Relaxed crystal structures

Zn3Si2S3 (R3m), relaxed in r2SCAN:
{"group": "R3m", "cell": {"a": 7.739, "c": 9.321}, "sites": [["Si", "3a", 0, 0, 0], ["Si", "3a", 0, 0, 0.2426], ["Zn", "9b", 0.163, 0.837, 0.3188], ["S", "9b", 0.8466, 0.1534, 0.9069]]}

Zn4TeS3 (I-42m), no spin, relaxed in r2SCAN:
{"group": "I-42m", "cell": {"a": 5.576, "c": 11.111}, "sites": [["Te", "2a", 0, 0, 0], ["S", "2b", 0, 0, 0.5], ["S", "4d", 0, 0.5, 0.25], ["Zn", "8i", 0.2693, 0.2693, 0.1328]]}

ZnSe2S (Ama2), relaxed in r2SCAN:
{"group": "Ama2", "cell": {"a": 12.256, "b": 5.828, "c": 5.805}, "sites": [["Zn", "4a", 0, 0, 0], ["Se", "8c", 0.106, 0.2964, 0.1964], ["S", "4b", 0.25, 0.1215, 0.3588]]}
